Relaxed point defects in Sc2MgTe4 (C2/m)

Each is one defect in a periodic cell, named by the atoms that it adds and removes. Nearby atoms may have rearranged, and its site needn't be the most stable one. Unless it was free, the lattice is the bulk crystal's, which may come from another functional.

One Te vacancy (Mg8Sc16Te31, charge +2), loosely relaxed in r2SCAN:
55
Lattice="3.2729 8.299 -6.4302 3.2729 -8.299 -6.4302 -12.1373 0 -6.34" pbc="T T T"
Sc -4.218 -2.325 -14.307
Sc -4.222 2.32 -14.307
Te -6.773 -2.096 -12.972
Te 0.984 -0.002 -13.044
Te -6.775 2.092 -12.971
Te -6.775 -6.288 -12.886
Te -6.776 6.285 -12.885
Mg -1.102 -2.036 -12.796
Mg -1.1 2.031 -12.796
Te -3.396 -0.003 -12.705
Te -3.268 -4.227 -12.499
Te -3.267 4.219 -12.498
Sc 1.94 -2.066 -11.077
Sc 1.941 2.063 -11.077
Sc -5.855 -4.167 -10.981
Sc -5.824 -0.001 -11.029
Sc -5.855 4.166 -10.985
Te -0.783 -6.222 -9.958
Te -0.782 6.22 -9.959
Te -0.767 -2.073 -9.941
Te -8.517 -0.002 -9.873
Te -0.767 2.069 -9.941
Te -8.539 -4.19 -9.826
Te -8.537 4.189 -9.827
Te 2.91 -4.156 -9.344
Te -4.841 -2.081 -9.287
Te 2.951 -0.003 -9.332
Te -4.842 2.08 -9.288
Te 2.909 4.151 -9.344
Te -4.963 -6.283 -9.246
Te -4.959 6.278 -9.248
Sc 0.218 -4.167 -8.204
Sc 0.227 -0.004 -8.205
Sc 0.217 4.162 -8.205
Sc -7.521 -2.057 -8.132
Sc -7.521 2.052 -8.134
Te -2.291 -4.193 -6.64
Te -2.275 -0.002 -6.637
Te -2.292 4.189 -6.639
Mg 3.22 -4.142 -6.445
Mg -4.309 -2.098 -6.434
Mg 3.207 -0.002 -6.437
Mg -4.309 2.093 -6.435
Mg 3.217 4.141 -6.446
Te 1.19 -6.261 -6.231
Te 1.142 -2.092 -6.246
Te -6.445 -0.001 -6.226
Te 1.141 2.089 -6.247
Te 1.188 6.259 -6.231
Sc -8.806 -0.002 -4.753
Sc -1.363 -2.118 -4.694
Sc -1.364 2.116 -4.694
Te -0.383 -0.001 -3.032
Sc -3.076 -0.003 -1.806
Mg -0.026 0 -0.304

One Te vacancy (Mg8Sc16Te31, charge +1, atomic moments summing to 0.6 μB), relaxed in r2SCAN:
55
Lattice="3.2729 8.299 -6.4302 3.2729 -8.299 -6.4302 -12.1373 0 -6.34" pbc="T T T"
Sc -4.217 -2.339 -14.314
Sc -4.223 2.333 -14.315
Te -6.777 -2.095 -12.978
Te 0.977 -0.002 -13.043
Te -6.778 2.091 -12.976
Te -6.776 -6.292 -12.893
Te -6.78 6.289 -12.895
Mg -1.141 -2.033 -12.798
Mg -1.141 2.028 -12.8
Te -3.399 -0.002 -12.693
Te -3.264 -4.226 -12.488
Te -3.265 4.218 -12.49
Sc 1.937 -2.064 -11.085
Sc 1.938 2.062 -11.086
Sc -5.86 -4.158 -10.978
Sc -5.838 0 -11.015
Sc -5.86 4.157 -10.981
Te -0.775 -6.223 -9.957
Te -0.775 6.222 -9.959
Te -0.761 -2.072 -9.938
Te -8.519 -0.002 -9.886
Te -0.761 2.067 -9.938
Te -8.537 -4.186 -9.834
Te -8.537 4.186 -9.833
Te 2.906 -4.154 -9.348
Te -4.83 -2.082 -9.284
Te 2.943 -0.001 -9.334
Te -4.831 2.079 -9.284
Te 2.905 4.15 -9.348
Te -4.961 -6.276 -9.241
Te -4.957 6.269 -9.24
Sc 0.221 -4.167 -8.199
Sc 0.23 -0.003 -8.196
Sc 0.22 4.163 -8.201
Sc -7.51 -2.046 -8.129
Sc -7.509 2.042 -8.131
Te -2.298 -4.195 -6.64
Te -2.28 -0.002 -6.636
Te -2.299 4.192 -6.639
Mg 3.252 -4.15 -6.434
Mg -4.342 -2.1 -6.444
Mg 3.241 -0.003 -6.427
Mg -4.341 2.095 -6.443
Mg 3.248 4.148 -6.433
Te 1.149 -2.096 -6.252
Te 1.148 2.091 -6.254
Te 1.19 -6.264 -6.237
Te -6.439 -0.001 -6.209
Te 1.189 6.262 -6.237
Sc -1.363 -2.12 -4.706
Sc -8.802 -0.005 -4.743
Sc -1.364 2.118 -4.705
Te -0.394 -0.002 -3.033
Sc -3.078 -0.002 -1.802
Mg 0.004 0.001 -0.305

One Sc vacancy (Mg8Sc15Te32, charge -3), relaxed in r2SCAN:
55
Lattice="3.2729 8.299 -6.4302 3.2729 -8.299 -6.4302 -12.1373 0 -6.34" pbc="T T T"
Mg -5.268 -0.004 -19.007
Te -5.407 -0.005 -16.213
Sc -4.221 -2.013 -14.631
Sc -4.223 2.006 -14.631
Te -6.765 -6.147 -13.029
Te 0.966 -0.001 -13.048
Te -6.766 6.138 -13.026
Te -6.715 -2.078 -12.934
Mg -1.214 -2.136 -12.908
Te -6.714 2.069 -12.935
Mg -1.214 2.133 -12.909
Mg -8.772 -4.155 -12.791
Mg -8.777 -0.004 -12.786
Mg -8.773 4.147 -12.791
Te -3.306 -4.173 -12.59
Te -3.279 -0.002 -12.589
Te -3.306 4.165 -12.589
Sc 1.907 -2.077 -11.132
Sc 1.907 2.075 -11.132
Sc -5.785 -4.261 -10.975
Sc -5.78 -0.003 -11.008
Sc -5.784 4.255 -10.974
Te -0.776 -2.087 -9.955
Te -0.776 2.081 -9.954
Te -0.755 -6.242 -9.924
Te -8.488 -4.152 -9.877
Te -8.488 -0.004 -9.876
Te -8.487 4.147 -9.878
Te -0.753 6.236 -9.926
Te 2.879 -4.133 -9.357
Te 2.88 4.128 -9.357
Te -4.856 -6.285 -9.264
Te -4.827 -2.096 -9.284
Te 2.86 -0.002 -9.35
Te -4.827 2.089 -9.284
Te -4.853 6.28 -9.264
Sc 0.212 -4.157 -8.173
Sc 0.202 -0.004 -8.198
Sc 0.213 4.149 -8.174
Sc -7.533 -2.06 -8.073
Sc -7.532 2.052 -8.075
Te -2.298 -4.113 -6.601
Te -2.281 -0.003 -6.601
Te -2.296 4.108 -6.602
Mg -4.523 -2.001 -6.411
Mg -4.522 1.995 -6.411
Te 1.161 -6.224 -6.239
Te 1.167 -2.069 -6.249
Te -6.595 -0.003 -6.163
Te 1.167 2.065 -6.249
Te 1.161 6.218 -6.238
Sc -1.343 -2.059 -4.651
Sc -1.344 2.055 -4.649
Te -0.361 -0.005 -2.872
Sc -3.027 -0.004 -1.71

One interstitial Te atom (Mg8Sc16Te33, charge -2), relaxed in r2SCAN:
57
Lattice="3.2729 8.299 -6.4302 3.2729 -8.299 -6.4302 -12.1373 0 -6.34" pbc="T T T"
Sc -2.6 -0.012 -17.515
Te -5.3 0.014 -16.36
Sc -4.277 -2.044 -14.647
Sc -4.304 2.052 -14.557
Mg -1.105 -2.022 -12.962
Te 1.02 0.036 -13.039
Te -6.792 2.063 -13.007
Te -6.789 6.237 -13.006
Te -6.68 -6.16 -12.938
Te -3.234 -4.149 -12.947
Te -6.677 -2.138 -12.936
Mg -1.223 2.025 -12.688
Te -3.34 -0.036 -12.605
Te -3.322 4.15 -12.625
Sc 1.984 -2.059 -11.095
Sc -5.871 0.017 -11.086
Sc -5.846 4.15 -11.099
Sc 1.962 2.045 -11.006
Sc -5.347 -4.15 -10.819
Te -0.635 -6.545 -10.107
Te -0.638 -1.756 -10.106
Te -8.303 -4.15 -9.915
Te -8.569 -0.015 -9.93
Te -0.757 2.089 -9.852
Te -8.535 4.15 -9.932
Te -0.756 6.207 -9.854
Te -2.812 -4.158 -9.595
Te -4.831 2.098 -9.372
Te -4.833 6.202 -9.372
Te 2.719 -4.148 -9.299
Te 2.978 -0.014 -9.293
Te 2.949 4.151 -9.286
Te -4.967 -6.554 -9.114
Te -4.957 -1.744 -9.118
Sc -0.254 -4.15 -8.399
Sc -7.547 2.044 -8.215
Sc -7.569 -2.049 -8.13
Sc 0.279 0.008 -8.135
Sc 0.258 4.149 -8.131
Te -2.253 -0.032 -6.608
Te -2.268 4.151 -6.606
Mg -4.375 2.026 -6.532
Mg 3.277 -8.186 -6.443
Mg 3.277 -4.148 -6.437
Mg 3.279 -0.112 -6.442
Mg 3.277 4.151 -6.441
Te 1.09 -6.162 -6.286
Te -2.359 -4.147 -6.263
Te 1.095 -2.132 -6.281
Mg -4.493 -2.024 -6.261
Te -6.612 0.037 -6.177
Te 1.203 2.065 -6.22
Te 1.202 6.234 -6.22
Sc -1.287 2.06 -4.662
Sc -1.31 -2.041 -4.578
Te -0.292 0.015 -2.861
Sc -2.994 -0.012 -1.705

One interstitial Te atom (Mg8Sc16Te33, charge -1, atomic moments summing to 0.7 μB), relaxed in r2SCAN:
57
Lattice="3.2729 8.299 -6.4302 3.2729 -8.299 -6.4302 -12.1373 0 -6.34" pbc="T T T"
Sc -2.578 -0.013 -17.54
Te -5.278 0.038 -16.362
Sc -4.28 -2.046 -14.669
Sc -4.284 2.065 -14.552
Te -6.682 -6.165 -12.955
Te -3.257 -4.151 -12.961
Mg -1.113 -2.034 -12.964
Te 1.009 0.03 -13.022
Te -6.782 2.063 -13.016
Te -6.782 6.235 -13.016
Te -6.675 -2.136 -12.949
Mg -1.206 2.034 -12.686
Te -3.326 -0.031 -12.628
Te -3.308 4.15 -12.625
Sc 1.966 -2.066 -11.097
Sc -5.85 0.017 -11.107
Sc -5.847 4.149 -11.1
Sc 1.963 2.044 -10.982
Sc -5.402 -4.149 -10.866
Te -0.69 -6.512 -10.081
Te -0.685 -1.784 -10.078
Te -8.308 -4.149 -9.914
Te -8.55 -0.039 -9.933
Te -8.547 4.149 -9.947
Te -0.759 2.085 -9.845
Te -0.759 6.211 -9.847
Te -2.807 -4.151 -9.601
Te -4.832 2.088 -9.376
Te -4.833 6.211 -9.376
Te 2.719 -4.148 -9.301
Te 2.961 -0.037 -9.29
Te 2.956 4.151 -9.277
Te -4.908 -6.523 -9.145
Te -4.9 -1.776 -9.142
Sc -0.193 -4.149 -8.352
Sc -7.553 2.043 -8.237
Sc -7.555 -2.065 -8.123
Sc 0.259 0.012 -8.114
Sc 0.258 4.15 -8.124
Te -2.263 -0.027 -6.591
Te -2.277 4.151 -6.602
Mg -4.384 2.037 -6.536
Mg 3.272 -8.181 -6.441
Mg 3.275 -4.148 -6.438
Mg 3.276 -0.119 -6.442
Mg 3.273 4.15 -6.442
Te 1.086 -6.163 -6.273
Te -2.333 -4.146 -6.252
Te 1.091 -2.132 -6.267
Mg -4.479 -2.033 -6.256
Te -6.598 0.031 -6.199
Te 1.192 2.064 -6.205
Te 1.189 6.237 -6.204
Sc -1.306 2.07 -4.667
Sc -1.31 -2.04 -4.554
Te -0.314 0.039 -2.859
Sc -3.015 -0.015 -1.687

One interstitial Sc atom (Mg8Sc17Te32, charge +2, atomic moments summing to 0.7 μB), relaxed in r2SCAN:
57
Lattice="3.2729 8.299 -6.4302 3.2729 -8.299 -6.4302 -12.1373 0 -6.34" pbc="T T T"
Sc -2.526 -0.026 -17.529
Te -5.192 0.037 -16.323
Sc -4.245 -2.021 -14.594
Sc -4.273 2.108 -14.534
Te -6.74 -6.227 -13.002
Te -6.739 -2.071 -13.002
Te 0.966 0.002 -13.025
Te -6.758 2.08 -12.996
Te -6.758 6.218 -12.994
Mg -1.122 -2.039 -12.896
Mg -1.197 2.04 -12.754
Te -3.249 -4.15 -12.586
Te -3.285 0 -12.626
Te -3.276 4.15 -12.611
Sc -5.861 -4.148 -11.078
Sc 1.953 -2.106 -11.118
Sc -5.801 0.029 -11.096
Sc 1.927 2.023 -11.058
Sc -5.803 4.15 -11.034
Te -0.776 -6.254 -9.942
Te -8.506 -4.148 -9.88
Te -0.778 -2.042 -9.941
Te -8.468 -0.035 -9.892
Te -0.765 2.067 -9.913
Te -8.47 4.152 -9.859
Te -0.765 6.233 -9.913
Sc -2.796 -4.149 -9.61
Te 2.881 4.148 -9.36
Te -4.813 -6.257 -9.28
Te 2.914 -4.149 -9.343
Te -4.814 -2.041 -9.279
Te 2.875 -0.036 -9.33
Te -4.824 2.066 -9.307
Te -4.825 6.232 -9.307
Sc -7.518 2.022 -8.164
Sc 0.213 4.149 -8.186
Sc 0.27 -4.15 -8.141
Sc -7.546 -2.108 -8.104
Sc 0.21 0.026 -8.122
Te -2.345 -4.148 -6.635
Te -2.308 -0.002 -6.596
Te -2.317 4.15 -6.614
Mg -4.394 2.04 -6.467
Mg 3.274 -8.278 -6.44
Mg 3.274 -4.148 -6.441
Mg 3.275 -0.021 -6.442
Mg 3.273 4.149 -6.439
Mg -4.471 -2.04 -6.324
Te 1.151 -6.227 -6.217
Te 1.151 -2.07 -6.218
Te -6.557 0.003 -6.198
Te 1.167 2.079 -6.226
Te 1.166 6.22 -6.224
Sc -1.319 2.108 -4.688
Sc -1.345 -2.022 -4.627
Te -0.396 0.036 -2.899
Sc -3.062 -0.027 -1.694

Te in place of one Mg atom (Mg7Sc16Te33, charge +1, atomic moments summing to 0.7 μB), relaxed in r2SCAN:
56
Lattice="3.2729 8.299 -6.4302 3.2729 -8.299 -6.4302 -12.1373 0 -6.34" pbc="T T T"
Sc -2.519 -0.001 -17.377
Te -5.175 -0.001 -16.065
Sc -4.195 -2.123 -14.492
Sc -4.197 2.119 -14.492
Te -6.717 -6.193 -12.966
Te -6.723 -2.082 -12.951
Te 0.99 0 -13.034
Te -6.723 2.079 -12.951
Te -6.717 6.189 -12.973
Mg -1.149 -2.056 -12.824
Mg -1.15 2.053 -12.825
Mg -8.862 4.085 -12.771
Te -3.293 -4.201 -12.589
Te -3.248 -0.002 -12.562
Te -3.292 4.196 -12.587
Sc 1.879 -2.044 -11.053
Sc 1.877 2.043 -11.055
Sc -5.784 -4.112 -10.975
Sc -5.765 -0.001 -11.043
Sc -5.782 4.112 -10.98
Te -0.79 -6.208 -9.938
Te -8.473 -4.136 -9.863
Te -0.801 -2.061 -9.939
Te -8.473 -0.002 -9.893
Te -0.805 2.061 -9.94
Te -8.473 4.137 -9.866
Te -0.791 6.211 -9.94
Te -4.798 -6.21 -9.261
Te 2.885 -4.137 -9.336
Te -4.784 -2.062 -9.26
Te 2.883 0 -9.308
Te -4.787 2.059 -9.261
Te 2.886 4.135 -9.338
Te -4.797 6.206 -9.262
Sc 0.194 -4.114 -8.221
Sc 0.175 0 -8.158
Sc 0.195 4.112 -8.227
Sc -7.466 -2.044 -8.146
Sc -7.468 2.043 -8.148
Te -2.297 -4.198 -6.615
Te -2.342 0.001 -6.638
Te -2.296 4.2 -6.613
Mg 3.274 -4.086 -6.431
Mg -4.44 -2.054 -6.376
Mg 3.274 -0.001 -6.431
Mg -4.441 2.055 -6.377
Te -12.136 -0.001 -6.339
Te 1.134 2.081 -6.251
Te 1.129 -6.191 -6.227
Te 1.133 -2.08 -6.25
Te -6.579 -0.001 -6.166
Te 1.127 6.192 -6.234
Sc -1.393 -2.121 -4.709
Sc -1.393 2.122 -4.708
Te -0.415 -0.001 -3.135
Sc -3.071 0 -1.822

Te in place of one Sc atom (Mg8Sc15Te33, charge +1), relaxed in r2SCAN:
56
Lattice="3.2729 8.299 -6.4302 3.2729 -8.299 -6.4302 -12.1373 0 -6.34" pbc="T T T"
Te -2.425 0.002 -17.312
Te -5.189 0.003 -16.298
Sc -4.251 -2.141 -14.525
Sc -4.254 2.145 -14.524
Te -6.713 -6.215 -12.973
Te -6.77 -2.062 -13.006
Te 0.958 0.002 -13.031
Te -6.773 2.063 -13.006
Te -6.716 6.217 -12.977
Mg -1.155 -2.044 -12.744
Te -3.294 0.002 -12.657
Mg -1.159 2.044 -12.739
Te -3.277 -4.147 -12.61
Te -3.278 4.152 -12.609
Sc -5.828 -4.072 -11.097
Sc 1.918 -2.072 -11.069
Sc 1.917 2.078 -11.069
Sc -5.832 4.076 -11.103
Sc -5.791 0.003 -11.048
Te -0.789 -6.224 -9.93
Te -8.505 -4.133 -9.89
Te -0.777 -2.068 -9.903
Te -8.477 -0.001 -9.897
Te -0.777 2.07 -9.901
Te -8.508 4.14 -9.89
Te -0.789 6.229 -9.928
Te 2.894 -4.149 -9.318
Te -4.792 -2.075 -9.298
Te 2.92 0.002 -9.33
Te -4.794 2.082 -9.296
Te 2.895 4.15 -9.318
Te -4.787 6.097 -9.255
Te -4.789 -6.094 -9.249
Sc 0.193 -4.161 -8.174
Sc -7.496 -2.077 -8.156
Sc 0.213 0 -8.163
Sc -7.495 2.078 -8.159
Sc 0.195 4.162 -8.173
Te -2.311 -4.157 -6.593
Te -2.294 0 -6.596
Te -2.311 4.16 -6.593
Mg 3.223 -4.146 -6.433
Mg -4.388 -2.087 -6.388
Mg 3.219 -0.001 -6.427
Mg -4.388 2.089 -6.388
Mg 3.222 4.151 -6.432
Te -6.487 0.002 -6.258
Te 1.144 -6.229 -6.225
Te 1.134 -2.081 -6.219
Te 1.136 2.082 -6.22
Te 1.145 6.234 -6.224
Sc -1.363 -2.072 -4.637
Sc -1.362 2.076 -4.639
Te -0.371 0.001 -2.898
Sc -3.073 0.001 -1.753
Mg -0.006 0.004 -0.036

Te in place of one Sc atom (Mg8Sc15Te33, charge -1), loosely relaxed in r2SCAN:
56
Lattice="3.2729 8.299 -6.4302 3.2729 -8.299 -6.4302 -12.1373 0 -6.34" pbc="T T T"
Te -2.675 0.003 -16.457
Te -5.64 0.003 -16.296
Sc -4.163 -1.972 -14.62
Sc -4.174 1.984 -14.614
Te 0.938 0.001 -13.063
Te -6.755 -6.139 -13.025
Te -6.724 -2.038 -13.02
Te -6.727 2.042 -13.017
Te -6.759 6.142 -13.023
Mg -8.819 -4.164 -12.811
Mg -8.845 -0.001 -12.793
Mg -8.824 4.169 -12.807
Mg -1.193 -2.119 -12.749
Mg -1.196 2.119 -12.746
Te -3.31 -4.136 -12.636
Te -3.253 0.005 -12.576
Te -3.311 4.14 -12.633
Sc -5.842 -4.082 -11.122
Sc 1.912 -2.081 -11.13
Sc 1.912 2.085 -11.131
Sc -5.842 4.089 -11.12
Sc -5.808 0.001 -11.048
Te -0.754 -6.233 -9.953
Te -0.751 6.235 -9.952
Te -8.463 -4.168 -9.894
Te -0.764 -2.068 -9.915
Te -8.499 0.003 -9.909
Te -0.764 2.07 -9.913
Te -8.463 4.176 -9.89
Te 2.887 -4.14 -9.366
Te 2.873 0.002 -9.366
Te 2.887 4.14 -9.365
Te -4.819 -2.056 -9.308
Te -4.82 2.056 -9.309
Te -4.644 -5.887 -9.199
Te -4.635 5.891 -9.202
Sc 0.212 -4.164 -8.189
Sc 0.209 0 -8.162
Sc 0.214 4.165 -8.186
Sc -7.544 -2.053 -8.101
Sc -7.541 2.055 -8.105
Te -2.3 -4.119 -6.603
Te -2.274 0 -6.605
Te -2.3 4.122 -6.603
Mg -4.489 -2.007 -6.42
Mg -4.489 2.009 -6.42
Te 1.15 -6.224 -6.265
Mg -11.932 0.005 -6.348
Te 1.149 6.229 -6.262
Te 1.171 -2.081 -6.248
Te -6.548 0.001 -6.223
Te 1.172 2.082 -6.247
Sc -1.336 -2.061 -4.665
Sc -1.338 2.063 -4.665
Te -0.364 0 -2.902
Sc -3.049 0.001 -1.743

Te in place of one Sc atom (Mg8Sc15Te33, charge -3), loosely relaxed in r2SCAN:
56
Lattice="3.2729 8.299 -6.4302 3.2729 -8.299 -6.4302 -12.1373 0 -6.34" pbc="T T T"
Te -2.756 0.844 -16.601
Te -5.684 -0.096 -16.256
Sc -4.215 -2.019 -14.712
Sc -4.154 2.031 -14.64
Te -6.898 -6.1 -13.334
Te -6.694 -2.127 -12.969
Te 0.938 -0.015 -13.047
Te -6.714 2.042 -13
Te -6.759 6.138 -13.03
Mg -1.242 -2.179 -12.851
Mg -8.803 -4.114 -12.804
Mg -8.76 -0.046 -12.834
Mg -8.759 4.133 -12.833
Mg -1.267 2.073 -12.683
Te -3.358 -4.202 -12.646
Te -3.27 -0.028 -12.64
Te -3.309 4.169 -12.593
Sc 1.876 -2.092 -11.155
Sc -5.812 -0.024 -11.066
Sc 1.902 2.067 -11.128
Sc -5.824 -4.446 -11.001
Sc -5.806 4.168 -11.024
Te -0.704 -6.26 -9.963
Te -8.5 -4.168 -9.9
Te -0.807 -2.103 -9.948
Te -8.515 -0.03 -9.938
Te -0.781 2.069 -9.898
Te -8.495 4.141 -9.938
Te -0.761 6.233 -9.942
Te 2.84 -4.126 -9.389
Te 2.812 -0.03 -9.366
Te 2.873 4.125 -9.361
Te -4.884 -2.102 -9.35
Te -4.835 2.021 -9.323
Te -4.771 6.013 -9.207
Te -4.221 -5.739 -9.007
Sc 0.202 -4.172 -8.19
Sc 0.18 -0.034 -8.174
Sc 0.209 4.167 -8.166
Sc -7.548 -2.076 -8.121
Sc -7.555 2.027 -8.145
Te -2.294 -0.013 -6.61
Te -2.302 4.089 -6.609
Te -2.268 -4.098 -6.538
Mg -4.516 -2.025 -6.476
Mg -4.534 2.01 -6.447
Te 1.136 -6.222 -6.26
Te 1.163 -2.08 -6.254
Te 1.177 2.052 -6.269
Te 1.142 6.207 -6.255
Mg -11.854 -0.02 -6.222
Te -6.568 -0.013 -6.237
Sc -1.314 2.048 -4.684
Sc -1.344 -2.047 -4.644
Te -0.375 -0.015 -2.885
Sc -3.042 -0.014 -1.72

Te in place of one Sc atom (Mg8Sc15Te33, charge -2, atomic moments summing to 0.6 μB), loosely relaxed in r2SCAN:
56
Lattice="3.2729 8.299 -6.4302 3.2729 -8.299 -6.4302 -12.1373 0 -6.34" pbc="T T T"
Te -2.812 0.824 -16.798
Te -5.662 -0.134 -16.235
Sc -4.255 -2.09 -14.653
Sc -4.146 2.026 -14.681
Te -6.86 -6.123 -13.227
Te -6.722 -2.108 -12.952
Te 0.948 -0.018 -13.04
Te -6.694 2.048 -13.007
Te -6.764 6.147 -13.025
Mg -1.217 -2.157 -12.866
Mg -8.848 -4.113 -12.776
Mg -8.788 -0.008 -12.816
Mg -8.772 4.125 -12.838
Te -3.276 -0.022 -12.672
Mg -1.248 2.062 -12.692
Mg -8.687 8.228 -12.684
Te -3.333 -4.198 -12.639
Te -3.306 4.149 -12.615
Sc 1.888 -2.098 -11.134
Sc -5.791 -0.007 -11.063
Sc 1.901 2.061 -11.12
Sc -5.81 4.185 -11.053
Sc -5.819 -4.299 -11.009
Te -0.705 -6.258 -9.952
Te -8.491 -4.161 -9.89
Te -0.791 -2.109 -9.947
Te -8.487 -0.022 -9.92
Te -0.781 2.057 -9.901
Te -8.502 4.102 -9.925
Te -0.773 6.223 -9.935
Te 2.865 -4.139 -9.359
Te 2.832 -0.03 -9.359
Te 2.876 4.119 -9.366
Te -4.854 -2.075 -9.332
Te -4.815 2.071 -9.326
Te -4.843 6.147 -9.242
Te -4.283 -5.802 -9.06
Sc 0.203 -4.176 -8.179
Sc 0.188 -0.039 -8.177
Sc 0.209 4.152 -8.176
Sc -7.535 -2.064 -8.102
Sc -7.497 2.027 -8.146
Te -2.287 -4.117 -6.556
Te -2.284 -0.016 -6.605
Te -2.3 4.095 -6.609
Mg -4.495 -2.035 -6.448
Mg -4.492 2.003 -6.436
Te 1.174 2.052 -6.264
Te 1.136 6.188 -6.253
Te 1.141 -6.238 -6.247
Te 1.153 -2.08 -6.241
Te -6.547 -0.009 -6.239
Sc -1.313 2.049 -4.673
Sc -1.355 -2.061 -4.643
Te -0.373 -0.021 -2.886
Sc -3.049 -0.022 -1.725

Mg in place of one Te atom (Mg9Sc16Te31, charge +2), relaxed in r2SCAN:
56
Lattice="3.2729 8.299 -6.4302 3.2729 -8.299 -6.4302 -12.1373 0 -6.34" pbc="T T T"
Sc -2.7 0.003 -17.471
Te -5.281 0 -16.317
Sc -4.248 -2.034 -14.545
Sc -4.247 2.035 -14.543
Te 0.959 -0.001 -13.076
Te -6.695 -6.253 -13.016
Te -6.751 -2.082 -12.998
Te -6.754 2.077 -12.997
Te -6.695 6.253 -13.012
Mg -1.153 -2.071 -12.831
Mg -1.154 2.068 -12.824
Te -3.276 -4.18 -12.645
Te -3.287 -0.001 -12.605
Te -3.283 4.176 -12.638
Sc -5.778 -4.154 -11.093
Sc 1.909 -2.074 -11.103
Sc 1.911 2.072 -11.099
Sc -5.781 4.15 -11.094
Sc -5.823 0 -11.039
Te -0.804 -6.234 -9.981
Te -0.791 -2.077 -9.955
Te -0.79 2.074 -9.952
Te -0.803 6.232 -9.982
Te -8.497 -4.237 -9.94
Te -8.497 4.235 -9.936
Te -8.479 0 -9.833
Te 2.863 -4.175 -9.375
Te 2.882 -0.004 -9.355
Te 2.867 4.171 -9.372
Te -4.791 -6.253 -9.338
Te -4.861 -2.069 -9.285
Te -4.86 2.064 -9.284
Te -4.793 6.254 -9.343
Sc 0.192 -4.12 -8.189
Sc -7.563 -2.218 -8.25
Sc 0.193 -0.004 -8.211
Sc -7.561 2.215 -8.248
Sc 0.194 4.116 -8.187
Te -2.306 -4.162 -6.634
Te -2.355 -0.002 -6.648
Te -2.307 4.156 -6.636
Mg 3.273 -4.168 -6.512
Mg -4.378 -2.137 -6.472
Mg 3.263 -0.003 -6.454
Mg -4.382 2.127 -6.472
Mg 3.272 4.165 -6.508
Te 1.143 -6.226 -6.27
Te 1.155 -2.075 -6.254
Te 1.155 2.07 -6.253
Te 1.143 6.224 -6.269
Sc -1.341 -2.054 -4.717
Sc -1.342 2.051 -4.718
Mg -6.08 -0.001 -4.137
Te -0.375 -0.002 -2.949
Sc -3.036 -0.002 -1.75
Mg -0.032 -0.001 -0.069

Mg in place of one Te atom (Mg9Sc16Te31, charge +4), relaxed in r2SCAN:
56
Lattice="3.2729 8.299 -6.4302 3.2729 -8.299 -6.4302 -12.1373 0 -6.34" pbc="T T T"
Sc -4.166 -2.362 -14.314
Sc -4.091 2.275 -14.26
Te 1.016 -0.033 -13.058
Te -6.722 -2.147 -12.977
Te -6.745 2.034 -13.03
Te -6.726 -6.34 -12.903
Te -6.728 6.225 -12.893
Mg -1.084 -2.053 -12.78
Mg -1.074 1.995 -12.802
Te -3.35 -0.047 -12.688
Te -3.211 -4.268 -12.501
Te -3.211 4.186 -12.465
Sc 1.976 -2.117 -11.123
Sc 1.844 2.045 -11.142
Sc -5.764 -4.249 -11.025
Sc -5.777 -0.102 -11.003
Sc -5.799 4.166 -10.959
Te -0.734 6.181 -9.965
Te -0.736 -6.248 -9.926
Te -0.704 -2.071 -9.932
Te -8.47 -0.071 -9.852
Te -0.763 2.03 -9.932
Te -8.47 -4.253 -9.831
Te -8.491 4.143 -9.826
Mg 4.786 2.204 -9.592
Te 2.951 -4.181 -9.366
Te -4.808 -2.17 -9.285
Te 3.02 -0.02 -9.34
Te -4.803 2.029 -9.32
Te 2.882 4.185 -9.342
Te -4.89 -6.323 -9.246
Te -4.897 6.247 -9.236
Sc 0.262 -4.158 -8.222
Sc 0.249 -0.01 -8.167
Sc 0.186 4.118 -8.168
Sc -7.467 -2.083 -8.076
Sc -7.465 2.009 -8.144
Te -2.252 -4.21 -6.66
Te -2.259 -0.019 -6.674
Te -2.29 4.158 -6.64
Mg 3.31 -4.17 -6.517
Mg -4.288 -2.131 -6.439
Mg 3.233 -0.07 -6.372
Mg -4.299 2.057 -6.436
Mg 3.226 4.138 -6.379
Te 1.196 -2.126 -6.25
Te -6.404 -0.04 -6.208
Te 1.19 2.058 -6.245
Te 1.218 6.231 -6.24
Te 1.277 -6.302 -6.144
Sc -1.341 -2.082 -4.763
Sc -8.77 -0.045 -4.745
Sc -1.338 2.083 -4.693
Te -0.357 -0.024 -3.033
Sc -3.046 -0.065 -1.82
Mg 0.052 -0.071 -0.326
